Relaxed crystal structures

BaSeO3 (P21/m), relaxed in r2SCAN+rVV10:
{"group": "P2_1/m", "cell": {"a": 4.682, "b": 5.623, "c": 6.774, "beta": 106.73}, "sites": [["Ba", "2e", 0.158, 0.25, 0.2916], ["Se", "2e", 0.432, 0.25, 0.84], ["O", "2e", 0.8079, 0.25, 0.879], ["O", "4f", 0.322, 0.0157, 0.6774]]}
